Relaxed point defects in LuSnSbO6 (P312)

Each is one defect in a periodic cell, named by the atoms that it adds and removes. Nearby atoms may have rearranged, and its site needn't be the most stable one. Unless it was free, the lattice is the bulk crystal's, which may come from another functional.

One interstitial H atom (HLu8O48Sb8Sn8, charge -1), loosely relaxed in r2SCAN:
73
Lattice="0 0 -9.5001 -5.2732 -9.1334 0 -10.5463 0 0" pbc="T T T"
Lu -10.473 -9.081 -9.463
Lu -7.903 -4.611 -9.474
Lu -13.149 -4.538 -9.493
O -14.799 -7.567 -8.263
O -6.886 -6.099 -8.331
O -4.439 -4.461 -8.252
O -12.357 -9.073 -8.226
O -9.642 -7.461 -8.206
O -12.312 -6.19 -8.241
O -9.792 -4.457 -8.231
O -6.922 -2.987 -8.233
O -12.208 -2.942 -8.228
O -9.656 -1.583 -8.225
O -4.387 -1.631 -8.234
O -1.787 -0.005 -8.196
Sn -5.228 -6.045 -7.222
Sn -7.887 -1.519 -7.177
Sb -13.165 -7.611 -7.129
Sn -10.609 -6.008 -7.109
Sb -10.554 -2.989 -7.133
Sb -5.253 -3.036 -7.135
Sn -2.637 -1.492 -7.107
Sb -8.01 -7.529 -6.967
H -5.603 -8.386 -6.81
O -5.667 -7.749 -6.06
O -14.021 -6.14 -6.101
O -6.028 -4.538 -6.053
O -11.412 -4.42 -6.061
O -13.87 -9.11 -6.025
O -11.535 -7.52 -6.02
O -3.598 -3.006 -6.046
O -8.891 -2.918 -6.042
O -6.184 -1.684 -6.027
O -11.406 -1.587 -6.011
O -3.598 -0.121 -5.991
O -9.031 -5.922 -5.899
Lu -2.643 -4.559 -4.762
Lu -7.918 -4.492 -4.767
Lu -5.335 -0.03 -4.76
Lu -10.385 -0.125 -4.608
O -7.072 -9.096 -3.495
O -9.569 -7.586 -3.484
O -12.292 -6.203 -3.457
O -6.996 -6.213 -3.54
O -4.488 -4.498 -3.468
O -12.168 -2.989 -3.457
O -4.377 -1.632 -3.455
O -12.444 -9.093 -3.421
O -14.817 -7.538 -3.447
O -9.748 -4.513 -3.436
O -6.916 -2.938 -3.425
O -9.574 -1.716 -3.41
Sb -7.886 -7.614 -2.433
Sn -10.526 -6.111 -2.406
Sn -5.266 -6.071 -2.395
Sb -5.252 -3.031 -2.355
Sn -2.612 -1.522 -2.404
Sb -13.176 -7.6 -2.336
Sb -10.52 -3.075 -2.327
Sn -7.871 -1.525 -2.269
O -13.967 -9.073 -1.251
O -8.639 -9.078 -1.309
O -11.495 -7.549 -1.284
O -6.232 -7.543 -1.338
O -14.065 -6.173 -1.281
O -8.77 -6.215 -1.331
O -11.302 -4.552 -1.272
O -6.05 -4.509 -1.304
O -3.571 -2.979 -1.297
O -11.417 -1.641 -1.296
O -8.869 -2.982 -1.223
O -6.106 -1.616 -1.238
Lu -5.337 -9.118 -0.013

One interstitial H atom (HLu8O48Sb8Sn8, atomic moments summing to 0.9 μB), loosely relaxed in r2SCAN:
73
Lattice="0 0 -9.5001 -5.2732 -9.1334 0 -10.5463 0 0" pbc="T T T"
Lu -7.893 -4.559 -9.488
O -9.67 -7.477 -8.272
O -12.389 -9.069 -8.216
O -7.046 -9.108 -8.195
O -14.842 -7.557 -8.219
O -12.326 -6.176 -8.212
O -6.95 -6.132 -8.246
O -9.772 -4.479 -8.218
O -4.456 -4.452 -8.241
O -12.198 -2.956 -8.209
O -6.916 -2.965 -8.216
O -9.645 -1.602 -8.219
O -4.37 -1.608 -8.211
Sb -8.015 -7.562 -7.159
Sn -5.224 -6.019 -7.191
Sb -13.176 -7.605 -7.119
Sn -10.59 -6.03 -7.113
Sb -10.534 -3.005 -7.126
Sb -5.253 -3.012 -7.12
Sn -7.894 -1.509 -7.137
Sn -2.619 -1.502 -7.099
H -5.73 -8.359 -6.817
O -5.949 -7.718 -6.093
O -14.054 -6.168 -6.055
O -13.94 -9.083 -6.026
O -11.525 -7.525 -6.025
O -8.878 -6.09 -5.994
O -11.346 -4.456 -6.031
O -6.027 -4.517 -6.04
O -3.595 -2.982 -6.028
O -8.873 -2.947 -6.031
O -11.397 -1.594 -6.016
O -6.163 -1.635 -6.022
O -3.48 -0.001 -6.02
Lu -7.906 -4.529 -4.753
Lu -10.557 -9.13 -4.749
Lu -13.17 -4.557 -4.744
Lu -10.429 -0.103 -4.609
O -12.412 -9.089 -3.45
O -7.084 -9.091 -3.468
O -9.554 -7.564 -3.467
O -14.818 -7.543 -3.454
O -12.276 -6.198 -3.459
O -6.986 -6.221 -3.519
O -4.473 -4.511 -3.467
O -12.176 -2.981 -3.456
O -6.913 -2.969 -3.451
O -4.372 -1.627 -3.459
O -9.747 -4.522 -3.449
O -9.595 -1.697 -3.432
Sb -13.162 -7.603 -2.36
Sb -7.882 -7.609 -2.396
Sn -10.517 -6.105 -2.378
Sn -5.255 -6.079 -2.382
Sb -5.247 -3.042 -2.374
Sn -2.617 -1.52 -2.381
Sb -10.523 -3.07 -2.343
Sn -7.87 -1.529 -2.327
O -13.944 -9.082 -1.276
O -8.652 -9.076 -1.286
O -11.498 -7.551 -1.283
O -6.222 -7.544 -1.304
O -14.055 -6.191 -1.279
O -8.755 -6.193 -1.306
O -11.298 -4.54 -1.27
O -6.039 -4.513 -1.295
O -8.864 -2.979 -1.25
O -3.582 -2.978 -1.29
O -11.411 -1.644 -1.288
O -6.124 -1.639 -1.263
Lu -10.528 -9.127 0.001
Lu -13.154 -4.54 -0.002
Lu -10.539 -0.006 -0.036
